Relaxed point defects in BaNb2O6 (P4)

Each is one defect in a periodic cell, named by the atoms that it adds and removes. Nearby atoms may have rearranged, and its site needn't be the most stable one. Unless it was free, the lattice is the bulk crystal's, which may come from another functional.

One interstitial H atom (Ba15HNb30O90, charge +1), loosely relaxed in r2SCAN:
136
Lattice="0 0 12.1129 12.5525 0 0 0 12.5525 0" pbc="T T T"
Nb 9.843 0.994 0.003
Nb 0.997 2.723 0.034
Nb 3.674 5.418 0.036
Nb 12.519 6.298 0.05
Nb 11.538 9.848 0.011
O 6.292 10.618 0.033
Nb 2.696 11.549 0.034
Nb 6.292 0.024 0.073
Nb 8.844 7.144 0.096
Nb 5.379 8.84 0.074
O 8.088 5.351 0.19
O 6.427 0.312 1.915
O 9.862 0.954 1.904
H 7.407 2.261 1.908
O 0.944 2.628 1.915
O 7.226 3.222 1.884
O 3.632 5.395 1.884
O 12.536 6.302 1.905
O 8.989 7.42 1.91
O 5.159 8.77 1.906
O 11.563 9.925 1.909
O 2.581 11.56 1.918
Ba 12.545 0.004 1.975
Ba 4.318 2.344 1.983
Ba 10.288 4.19 1.971
Ba 2.264 8.314 2.011
Ba 8.48 10.384 2.03
O 8.111 5.379 3.636
O 5.406 4.465 3.747
O 6.248 10.643 3.701
O 4.299 0.171 3.809
O 1.739 0.9 3.938
O 11.66 1.748 3.912
O 8.999 2.748 3.937
O 2.767 3.539 3.897
O 12.388 4.303 3.876
O 10.587 6.218 3.884
O 1.949 6.278 3.886
O 7.198 8.192 3.869
O 0.173 8.257 3.889
O 3.52 9.816 3.946
O 0.876 10.834 3.947
O 10.79 11.665 3.902
O 8.245 12.396 3.949
Nb 1.012 2.727 4.031
O 4.377 7.213 3.995
O 9.829 8.997 3.997
Nb 2.717 11.565 4.045
Nb 6.274 0.019 4.102
Nb 9.853 0.998 4.068
O 6.212 1.998 4.09
Nb 7.163 3.743 4.06
Nb 3.711 5.403 4.104
Nb 12.547 6.282 4.082
Nb 8.863 7.158 4.079
Nb 5.411 8.885 4.076
Nb 11.578 9.853 4.077
O 0.961 2.668 5.935
O 7.361 3.803 5.93
O 3.682 5.225 5.939
O 12.551 6.283 5.94
O 8.854 7.18 5.92
O 5.344 8.995 5.926
O 2.683 11.674 5.949
O 6.235 12.46 5.948
Ba 0.014 0.016 6.009
O 9.943 0.97 5.955
Ba 4.041 2.084 6.027
Ba 10.416 4.168 6.029
Ba 2.27 8.327 6.032
O 11.627 9.943 5.963
Ba 8.299 10.274 6.052
O 4.313 0.18 7.941
O 11.679 1.779 7.95
O 6.302 1.949 7.897
O 9.026 2.745 7.939
Nb 7.15 3.695 7.947
O 12.406 4.337 7.935
O 5.412 4.435 7.887
O 8.153 5.377 7.95
O 1.968 6.304 7.916
O 10.61 6.274 7.902
O 4.417 7.178 7.911
O 7.214 8.175 7.892
O 0.194 8.287 7.918
O 6.317 10.6 7.918
O 8.257 12.394 7.94
O 1.78 0.924 7.955
O 2.75 3.537 7.966
O 9.809 9.016 7.97
O 3.547 9.799 7.979
O 0.912 10.842 7.973
O 10.84 11.688 7.96
Nb 9.833 0.985 8.086
Nb 0.974 2.72 8.078
Nb 3.685 5.359 8.137
Nb 0.004 6.323 8.122
Nb 5.407 8.827 8.128
Nb 11.534 9.852 8.098
Nb 2.715 11.536 8.087
Nb 6.266 12.521 8.148
Nb 8.856 7.13 8.161
O 7.368 3.78 9.943
Ba 0.004 0.005 10.043
O 9.956 1.015 9.975
O 0.942 2.661 9.984
Ba 10.479 4.073 10.03
O 3.691 5.234 9.972
O 12.537 6.311 9.977
O 8.853 7.251 10.011
O 5.385 8.965 9.977
O 11.632 9.918 9.981
O 2.694 11.697 9.984
O 6.241 12.477 10.003
Ba 3.959 1.991 10.08
Ba 2.205 8.361 10.088
Ba 8.217 10.217 10.101
O 6.233 1.967 11.786
Nb 7.144 3.71 11.819
O 4.351 7.21 11.834
O 10.563 6.202 11.926
O 1.916 6.28 11.914
O 8.264 12.388 11.904
O 1.775 0.906 11.961
O 11.671 1.757 12.004
O 9.01 2.747 11.977
O 2.753 3.55 12.022
O 12.404 4.311 11.98
O 5.4 4.446 12.044
O 7.169 8.139 11.967
O 0.162 8.265 11.98
O 9.805 9.026 11.97
O 3.545 9.82 11.971
O 0.89 10.82 11.966
O 10.824 11.684 11.999
O 4.323 0.144 12.085

One interstitial H atom (Ba15HNb30O90, charge -1), relaxed in r2SCAN:
136
Lattice="0 0 12.1129 12.5525 0 0 0 12.5525 0" pbc="T T T"
Nb 6.406 0.148 0.05
Nb 9.688 0.979 0.017
Nb 0.916 2.724 0.02
Nb 8.801 7.035 0.049
Nb 11.516 9.871 0.025
Nb 2.724 11.546 0.027
Nb 7.227 3.41 0.061
Nb 3.81 5.345 0.059
Nb 0.037 6.332 0.061
Nb 5.409 8.892 0.054
H 7.781 1.516 0.197
Ba 12.533 0.013 1.945
O 6.368 0.174 1.903
O 9.852 0.993 1.887
O 0.965 2.658 1.923
O 7.326 3.404 1.892
O 3.621 5.409 1.921
O 0.016 6.324 1.929
O 8.87 7.324 1.896
O 5.256 8.838 1.917
O 11.555 9.95 1.933
O 2.628 11.686 1.933
Ba 4.033 2.072 1.975
Ba 10.354 4.174 2.005
Ba 2.393 8.158 1.98
Ba 8.346 10.224 1.982
O 8.151 5.342 3.718
O 6.265 10.621 3.733
O 5.435 4.473 3.758
O 10.609 6.274 3.849
O 4.31 0.137 3.885
O 1.768 0.926 3.943
O 11.675 1.762 3.881
O 2.749 3.547 3.916
O 12.39 4.332 3.92
O 7.199 8.186 3.935
O 0.196 8.295 3.896
O 3.511 9.798 3.925
O 10.822 11.697 3.915
O 8.258 12.392 3.936
Nb 0.973 2.721 4.043
O 9.022 2.738 3.968
O 1.964 6.286 3.98
O 4.379 7.206 4.018
O 9.807 9.002 3.992
O 0.876 10.863 3.953
Nb 2.694 11.532 4.036
Nb 9.852 0.976 4.078
O 6.187 1.968 4.066
Nb 7.168 3.664 4.111
Nb 3.744 5.336 4.098
Nb 0.025 6.311 4.086
Nb 8.85 7.094 4.055
Nb 5.403 8.856 4.079
Nb 11.538 9.84 4.056
Nb 6.273 12.538 4.1
O 7.346 3.812 5.941
O 3.745 5.161 5.943
O 12.485 6.336 5.947
O 8.87 7.102 5.924
O 5.349 9.071 5.935
O 6.265 12.381 5.948
Ba 0.018 0.009 6.009
O 9.987 0.986 5.956
Ba 4.004 2.042 6.041
O 0.949 2.659 5.951
Ba 10.299 4.267 6.032
Ba 2.262 8.331 6.027
O 11.607 9.959 5.953
Ba 8.232 10.224 6.037
O 2.678 11.669 5.956
O 6.266 1.944 7.697
O 1.954 6.298 7.842
O 4.384 7.194 7.808
O 1.805 0.939 7.945
O 9.049 2.737 7.918
O 12.381 4.338 7.909
O 10.604 6.291 7.946
O 7.19 8.163 7.853
O 0.182 8.299 7.934
O 9.792 9.014 7.931
O 8.278 12.39 7.856
O 4.346 0.134 7.989
O 11.691 1.747 7.998
O 2.737 3.566 7.988
O 5.426 4.448 8.048
O 3.533 9.805 7.978
O 0.89 10.852 7.963
O 10.844 11.703 7.968
Nb 6.296 0.006 8.145
Nb 9.837 0.978 8.099
Nb 0.947 2.727 8.083
Nb 3.711 5.349 8.128
O 8.156 5.326 8.069
Nb 0.028 6.326 8.115
Nb 8.834 7.107 8.136
Nb 5.383 8.825 8.106
Nb 11.516 9.849 8.094
O 6.31 10.617 8.068
Nb 2.688 11.537 8.092
Nb 7.16 3.613 8.162
O 6.436 0.206 9.998
O 9.846 0.988 10.006
O 0.936 2.671 9.98
O 7.327 3.396 9.998
Ba 10.405 4.21 10.036
O 3.62 5.416 9.969
O 0.033 6.304 9.971
O 8.848 7.305 9.986
O 5.287 8.845 9.96
O 11.55 9.95 9.976
O 2.65 11.691 9.983
Ba 12.541 0.017 10.081
Ba 3.888 1.976 10.107
Ba 2.341 8.215 10.113
Ba 8.267 10.164 10.1
O 10.582 6.263 11.938
O 4.378 0.009 11.984
O 1.847 0.959 11.97
O 11.693 1.743 12.027
O 5.738 2.079 11.989
O 9.281 2.965 11.99
O 2.727 3.606 12.002
O 12.384 4.348 11.976
O 5.502 4.544 12.026
O 8.044 5.325 12.042
O 1.934 6.3 11.982
O 4.339 7.24 11.951
O 7.203 8.223 11.951
O 0.159 8.301 11.953
O 9.824 9.023 12.011
O 3.496 9.789 12.014
O 6.203 10.676 11.993
O 0.881 10.867 11.995
O 10.855 11.74 12.014
O 8.349 12.04 11.999

One interstitial H atom (Ba15HNb30O90, atomic moments summing to 0.9 μB), loosely relaxed in r2SCAN:
136
Lattice="0 0 12.1129 12.5525 0 0 0 12.5525 0" pbc="T T T"
Nb 6.38 0.156 0.039
Nb 9.621 0.948 0.028
Nb 1.076 2.758 0.023
Nb 7.242 3.424 0.045
Nb 8.813 7.046 0.041
Nb 11.584 9.827 0.021
Nb 2.735 11.551 0.025
H 7.765 1.515 0.104
Nb 3.859 5.413 0.057
Nb 0.039 6.234 0.058
Nb 5.423 8.924 0.053
O 6.367 0.187 1.889
O 9.804 1.001 1.896
O 0.971 2.676 1.912
O 7.325 3.399 1.878
O 3.63 5.388 1.903
O 0.029 6.235 1.916
O 8.875 7.331 1.884
O 5.269 8.856 1.906
O 11.547 9.988 1.918
O 2.611 11.646 1.923
Ba 12.539 0.022 1.979
Ba 4.168 2.185 2.037
Ba 10.334 4.166 2.032
Ba 2.359 8.191 1.98
Ba 8.35 10.198 1.99
O 5.409 4.437 3.713
O 8.162 5.337 3.697
O 6.262 10.623 3.728
O 10.614 6.289 3.842
O 0.187 8.285 3.825
O 4.313 0.148 3.861
O 1.762 0.921 3.937
O 11.664 1.766 3.877
O 2.732 3.56 3.924
O 7.203 8.191 3.934
O 3.518 9.797 3.921
O 10.824 11.684 3.936
O 8.257 12.379 3.943
O 9.001 2.735 4
O 12.385 4.332 3.954
O 1.975 6.299 3.988
O 4.41 7.193 4.014
O 9.813 8.994 4.001
O 0.887 10.851 3.956
Nb 2.704 11.541 4.039
Nb 9.839 0.979 4.083
O 6.205 1.964 4.081
Nb 0.971 2.714 4.055
Nb 7.155 3.681 4.115
Nb 3.738 5.348 4.11
Nb 0.021 6.305 4.094
Nb 8.844 7.096 4.061
Nb 5.397 8.86 4.091
Nb 11.541 9.838 4.057
Nb 6.275 12.529 4.105
O 7.302 3.855 5.945
O 3.788 5.117 5.944
O 8.862 7.076 5.926
O 5.347 9.075 5.94
Ba 0.013 0.001 6.008
O 9.982 0.97 5.957
Ba 4.024 2.073 6.037
O 0.949 2.639 5.957
Ba 10.295 4.266 6.032
O 12.491 6.381 5.951
Ba 2.192 8.398 6.03
O 11.655 9.906 5.956
Ba 8.238 10.231 6.037
O 2.688 11.656 5.954
O 6.253 12.376 5.954
O 6.259 1.941 7.699
O 1.957 6.301 7.831
O 4.4 7.181 7.801
O 7.191 8.162 7.846
O 9.03 2.73 7.89
O 12.383 4.332 7.895
O 10.609 6.3 7.942
O 9.802 9.005 7.926
O 0.895 10.84 7.95
O 8.274 12.375 7.855
O 4.339 0.144 8.007
O 1.787 0.926 7.957
O 11.679 1.748 8.011
O 2.729 3.562 7.981
O 0.19 8.292 8.007
O 3.537 9.8 7.982
O 10.838 11.69 7.958
Nb 6.301 0 8.142
Nb 9.827 0.98 8.102
Nb 0.953 2.718 8.093
O 5.405 4.417 8.088
O 8.176 5.317 8.109
Nb 3.698 5.365 8.125
Nb 0.021 6.308 8.123
Nb 8.83 7.115 8.135
Nb 5.379 8.822 8.113
Nb 11.523 9.846 8.096
O 6.301 10.616 8.089
Nb 2.699 11.541 8.099
Nb 7.15 3.619 8.153
Ba 12.548 0.015 10.029
O 6.435 0.236 9.999
O 9.802 0.985 10.003
Ba 4.013 2.072 10.045
O 0.956 2.677 9.997
O 7.327 3.376 9.995
Ba 10.343 4.231 10.013
O 3.615 5.382 9.971
O 0.029 6.257 9.983
O 8.854 7.322 9.986
O 5.282 8.826 9.963
O 11.551 9.973 9.992
O 2.626 11.647 9.99
Ba 2.311 8.242 10.108
Ba 8.283 10.165 10.086
O 10.595 6.274 11.935
O 4.33 0.073 11.975
O 1.742 0.93 11.981
O 11.635 1.697 12.011
O 5.739 2.102 12.009
O 9.302 2.961 12.008
O 2.803 3.565 12.011
O 12.326 4.241 11.982
O 5.523 4.569 12.006
O 8.061 5.334 12.023
O 1.932 6.258 11.962
O 4.336 7.268 11.951
O 0.153 8.257 12.014
O 7.219 8.264 11.961
O 9.852 9.057 12.003
O 3.48 9.795 12.014
O 6.144 10.712 11.956
O 0.852 10.865 11.987
O 10.881 11.86 12.016
O 8.328 11.993 12.031
